Relaxed structures: Pm-3m VIr3(100) on I-4 ZnAl2Se4(100)

4 cells of VIr3(100) on 1 of ZnAl2Se4(100), with [011] along [010]; the film is strained by +3.1% and +1.0% in the plane and −1.3% along its normal. The learned potential PET-MAD placed the film on the substrate, for up to three pairs of terminations. DFT then relaxed up to 6 Å on each side of the interface, with the rest of the substrate held and the rest of the film rigid, and the same atoms of each slab alone.

The interface (14 Al, 48 Ir, 28 Se, 16 V and 7 Zn atoms), relaxed in r2SCAN+rVV10:
113
Lattice="5.5429 0 0 0 10.8518 0 0 0 48" pbc="T T F"
Se 1.463 1.282 7.208
Se 4.113 4.137 7.319
Al 2.74 2.65 8.551
Zn 0.349 0.457 9.04
Al 5.171 4.981 9.14
Se 4.135 6.881 10.096
Se 4.095 1.47 10.246
Se 1.417 3.954 10.214
Se 1.454 9.416 10.15
Zn 2.758 5.45 11.597
Al 0.011 8.152 11.578
Al 2.786 10.835 11.565
Se 1.373 1.414 12.895
Se 4.231 3.991 12.947
Se 1.403 6.86 13.038
Se 4.083 9.417 12.982
Zn 0 0 14.35
Al 2.771 2.713 14.35
Al 0 5.426 14.35
Se 4.14 6.86 15.662
Se 1.46 9.417 15.718
Se 4.175 1.435 15.81
Se 1.312 3.991 15.753
Al 2.771 0 17.122
Zn 2.771 5.426 17.122
Al 0 8.139 17.122
Se 1.368 1.435 18.433
Se 4.231 3.991 18.49
Se 4.083 9.417 18.525
Se 1.403 6.86 18.581
Zn 0 0 19.893
Al 2.771 2.713 19.893
Al 0 5.426 19.893
Se 4.096 6.819 21.227
Se 1.379 9.322 21.194
Se 4.209 1.421 21.321
Se 1.311 4.004 21.331
Al 2.745 10.775 22.504
Al 5.457 8.135 22.679
Zn 2.766 5.385 22.754
Se 1.588 1.38 23.879
Se 4.021 9.457 23.995
Se 4.464 4.318 24.144
Se 1.165 6.929 24.346
Al 3.397 2.345 24.987
Zn 2.356 8.634 25.805
Al 4.861 6.047 25.985
Se 4.888 0.783 26.228
Se 1.82 3.663 26.304
Ir 3.537 7.493 27.735
Ir 3.387 2.166 27.763
Ir 0.73 10.237 27.777
Ir 0.559 4.924 27.885
V 0.691 7.591 27.904
V 3.408 10.235 27.897
V 0.625 2.161 27.976
V 3.362 4.88 27.981
Ir 2.032 0.775 29.613
Ir 4.778 0.77 29.604
Ir 4.776 3.5 29.646
Ir 2.055 6.229 29.634
Ir 2.058 8.907 29.604
Ir 4.822 8.917 29.594
Ir 2.036 3.489 29.666
Ir 4.817 6.235 29.704
Ir 3.42 2.125 31.542
Ir 0.649 4.851 31.549
Ir 0.653 10.278 31.527
V 0.644 2.137 31.612
V 3.437 4.865 31.615
V 0.641 7.57 31.617
Ir 3.414 7.589 31.552
V 3.424 10.277 31.609
Ir 2.036 0.786 33.402
Ir 4.806 0.785 33.402
Ir 2.035 3.498 33.402
Ir 4.807 3.499 33.402
Ir 2.036 6.212 33.402
Ir 4.806 6.211 33.402
Ir 2.035 8.924 33.402
Ir 4.807 8.925 33.402
V 0.65 2.142 35.278
Ir 3.423 2.143 35.277
Ir 0.651 4.856 35.277
V 3.421 4.855 35.278
V 0.65 7.568 35.278
Ir 3.423 7.568 35.277
Ir 0.651 10.281 35.277
V 3.421 10.281 35.278
Ir 2.036 0.785 37.116
Ir 4.805 0.785 37.117
Ir 2.034 3.498 37.117
Ir 4.808 3.498 37.116
Ir 2.036 6.211 37.116
Ir 4.805 6.211 37.117
Ir 2.034 8.924 37.117
Ir 4.808 8.924 37.116
Ir 3.418 2.141 39.026
Ir 0.647 4.854 39.026
Ir 3.418 7.567 39.026
Ir 0.647 10.28 39.026
V 0.664 2.142 39.125
V 3.435 4.855 39.125
V 0.664 7.568 39.125
V 3.435 10.281 39.125
Ir 2.041 0.78 40.779
Ir 4.813 0.789 40.779
Ir 2.042 3.502 40.779
Ir 4.812 3.493 40.779
Ir 2.041 6.206 40.779
Ir 4.813 6.215 40.779
Ir 2.042 8.928 40.779
Ir 4.812 8.919 40.779

The strained slab of Pm-3m VIr3(100) alone (48 Ir and 16 V atoms), relaxed in r2SCAN+rVV10:
64
Lattice="5.5429 0 0 0 10.8518 0 0 0 26.88" pbc="T T F"
Ir 3.455 2.135 7.013
Ir 0.619 4.848 7.014
Ir 3.456 7.561 7.013
Ir 0.617 10.274 7.014
V 0.62 2.141 7.108
V 3.459 4.853 7.107
V 0.619 7.567 7.108
V 3.462 10.279 7.107
Ir 2.038 0.78 8.791
Ir 4.809 0.78 8.826
Ir 2.038 3.493 8.791
Ir 4.809 3.493 8.825
Ir 2.038 6.206 8.791
Ir 4.81 6.206 8.825
Ir 2.038 8.919 8.791
Ir 4.809 8.919 8.826
Ir 3.412 2.137 10.709
Ir 0.661 4.85 10.709
Ir 3.412 7.563 10.709
Ir 0.662 10.276 10.709
V 0.672 2.137 10.765
V 3.412 4.85 10.766
V 0.672 7.563 10.765
V 3.411 10.276 10.766
Ir 2.039 0.78 12.563
Ir 4.809 0.779 12.564
Ir 2.038 3.492 12.564
Ir 4.81 3.493 12.563
Ir 2.039 6.206 12.563
Ir 4.809 6.205 12.564
Ir 2.038 8.918 12.564
Ir 4.81 8.919 12.563
V 0.653 2.136 14.439
Ir 3.426 2.137 14.439
Ir 0.654 4.85 14.439
V 3.424 4.849 14.439
V 0.653 7.562 14.439
Ir 3.426 7.563 14.439
Ir 0.654 10.276 14.439
V 3.424 10.275 14.439
Ir 2.039 0.779 16.277
Ir 4.808 0.779 16.279
Ir 2.037 3.492 16.279
Ir 4.811 3.492 16.277
Ir 2.039 6.205 16.277
Ir 4.808 6.205 16.279
Ir 2.037 8.918 16.279
Ir 4.811 8.918 16.277
Ir 3.421 2.135 18.188
Ir 0.65 4.848 18.188
Ir 3.421 7.561 18.188
Ir 0.65 10.274 18.188
V 0.667 2.136 18.286
V 3.438 4.849 18.286
V 0.667 7.562 18.286
V 3.438 10.275 18.286
Ir 2.044 0.774 19.941
Ir 4.816 0.783 19.941
Ir 2.045 3.496 19.941
Ir 4.815 3.487 19.941
Ir 2.044 6.2 19.941
Ir 4.816 6.209 19.941
Ir 2.045 8.922 19.941
Ir 4.815 8.913 19.941

The interface (14 Al, 48 Ir, 28 Se, 16 V and 7 Zn atoms), relaxed in r2SCAN+rVV10:
113
Lattice="5.5429 0 0 0 10.8518 0 0 0 48" pbc="T T F"
Se 1.463 1.282 7.222
Se 4.113 4.137 7.333
Al 2.74 2.65 8.565
Zn 0.349 0.457 9.054
Al 5.171 4.981 9.154
Se 4.135 6.881 10.11
Se 1.417 3.954 10.228
Se 1.454 9.416 10.164
Se 4.095 1.47 10.261
Zn 2.758 5.45 11.611
Al 0.011 8.152 11.592
Al 2.786 10.835 11.579
Se 1.373 1.414 12.909
Se 4.231 3.991 12.961
Se 4.083 9.417 12.996
Se 1.403 6.86 13.052
Zn 0 0 14.364
Al 2.771 2.713 14.364
Al 0 5.426 14.364
Se 4.14 6.86 15.676
Se 1.46 9.417 15.732
Se 4.175 1.435 15.824
Se 1.312 3.991 15.768
Al 2.771 0 17.136
Zn 2.771 5.426 17.136
Al 0 8.139 17.136
Se 1.368 1.435 18.448
Se 4.231 3.991 18.504
Se 4.083 9.417 18.539
Se 1.403 6.86 18.595
Zn 0 0 19.907
Al 2.771 2.713 19.907
Al 0 5.426 19.907
Se 4.091 6.837 21.197
Se 1.398 9.329 21.175
Se 4.208 1.429 21.344
Se 1.313 4.008 21.342
Al 2.747 10.77 22.509
Al 5.473 8.13 22.641
Zn 2.725 5.463 22.747
Se 1.53 1.324 23.903
Se 4.037 9.438 23.979
Se 4.429 4.373 24.133
Se 1.175 6.92 24.29
Al 3.317 2.416 24.908
Zn 2.265 8.688 25.772
Al 4.742 6.107 26.066
Se 4.742 0.778 26.174
Se 1.745 3.76 26.251
Ir 0.497 2.22 27.827
Ir 3.272 2.218 27.756
Ir 0.521 7.638 27.817
Ir 3.32 7.612 27.8
Ir 0.528 10.306 27.822
Ir 3.294 10.316 27.781
Ir 0.486 4.942 27.917
Ir 3.259 4.934 27.857
V 1.906 0.824 29.467
V 4.619 3.559 29.517
V 1.911 6.326 29.495
V 4.668 8.966 29.462
Ir 4.644 0.851 29.593
Ir 1.925 3.5 29.64
Ir 4.665 6.301 29.637
Ir 1.939 8.993 29.598
Ir 0.511 2.195 31.51
Ir 3.291 2.194 31.517
Ir 0.512 4.909 31.507
Ir 3.294 4.913 31.511
Ir 0.52 7.631 31.518
Ir 3.28 7.63 31.527
Ir 0.518 10.342 31.496
Ir 3.286 10.338 31.511
V 1.9 0.844 33.328
Ir 4.673 0.844 33.327
Ir 1.901 3.557 33.327
V 4.671 3.557 33.328
V 1.9 6.27 33.328
Ir 4.673 6.27 33.327
Ir 1.901 8.983 33.327
V 4.671 8.983 33.328
Ir 0.514 2.201 35.202
Ir 3.285 2.2 35.203
Ir 0.513 4.913 35.203
Ir 3.286 4.914 35.202
Ir 0.514 7.627 35.202
Ir 3.285 7.626 35.203
Ir 0.513 10.339 35.203
Ir 3.286 10.34 35.202
V 1.902 0.843 36.996
V 4.674 3.556 36.996
V 1.902 6.269 36.996
V 4.674 8.982 36.996
Ir 4.672 0.842 37.092
Ir 1.901 3.555 37.092
Ir 4.672 6.268 37.092
Ir 1.901 8.981 37.092
Ir 0.515 2.198 38.995
Ir 3.286 2.197 38.995
Ir 0.514 4.91 38.995
Ir 3.286 4.911 38.995
Ir 0.515 7.624 38.995
Ir 3.286 7.623 38.995
Ir 0.514 10.336 38.995
Ir 3.286 10.337 38.995
V 1.902 0.848 40.693
V 4.674 3.561 40.693
V 1.902 6.274 40.693
V 4.674 8.987 40.693
Ir 4.675 0.837 40.824
Ir 1.904 3.55 40.824
Ir 4.675 6.263 40.824
Ir 1.904 8.976 40.824

The strained slab of Pm-3m VIr3(100) alone (48 Ir and 16 V atoms), relaxed in r2SCAN+rVV10:
64
Lattice="5.5429 0 0 0 10.8518 0 0 0 26.88" pbc="T T F"
Ir 0.506 2.21 6.964
Ir 3.277 2.21 6.964
Ir 0.506 4.923 6.964
Ir 3.277 4.923 6.964
Ir 0.506 7.636 6.964
Ir 3.277 7.636 6.964
Ir 0.506 10.349 6.964
Ir 3.277 10.349 6.964
V 1.891 0.853 8.572
V 4.663 3.566 8.572
V 1.891 6.279 8.572
V 4.663 8.992 8.572
Ir 4.663 0.854 8.734
Ir 1.891 3.567 8.734
Ir 4.663 6.28 8.734
Ir 1.891 8.993 8.734
Ir 0.506 2.21 10.624
Ir 3.277 2.21 10.624
Ir 0.505 4.923 10.624
Ir 3.277 4.923 10.624
Ir 0.506 7.636 10.624
Ir 3.277 7.636 10.624
Ir 0.505 10.349 10.624
Ir 3.277 10.349 10.624
V 1.891 0.854 12.442
Ir 4.664 0.854 12.441
Ir 1.892 3.567 12.441
V 4.662 3.567 12.442
V 1.891 6.28 12.442
Ir 4.664 6.28 12.441
Ir 1.892 8.993 12.441
V 4.662 8.992 12.442
Ir 0.505 2.211 14.316
Ir 3.276 2.209 14.317
Ir 0.504 4.922 14.317
Ir 3.277 4.924 14.316
Ir 0.505 7.637 14.316
Ir 3.276 7.635 14.317
Ir 0.504 10.348 14.317
Ir 3.277 10.35 14.316
V 1.893 0.853 16.11
V 4.665 3.566 16.11
V 1.893 6.279 16.11
V 4.665 8.992 16.11
Ir 4.663 0.851 16.206
Ir 1.892 3.564 16.206
Ir 4.663 6.277 16.206
Ir 1.892 8.99 16.206
Ir 0.506 2.208 18.109
Ir 3.277 2.207 18.109
Ir 0.505 4.92 18.109
Ir 3.277 4.921 18.109
Ir 0.506 7.634 18.109
Ir 3.277 7.633 18.109
Ir 0.505 10.345 18.109
Ir 3.277 10.347 18.109
V 1.893 0.858 19.807
V 4.665 3.571 19.807
V 1.893 6.284 19.807
V 4.665 8.996 19.807
Ir 4.666 0.846 19.938
Ir 1.895 3.559 19.938
Ir 4.666 6.272 19.938
Ir 1.895 8.985 19.938
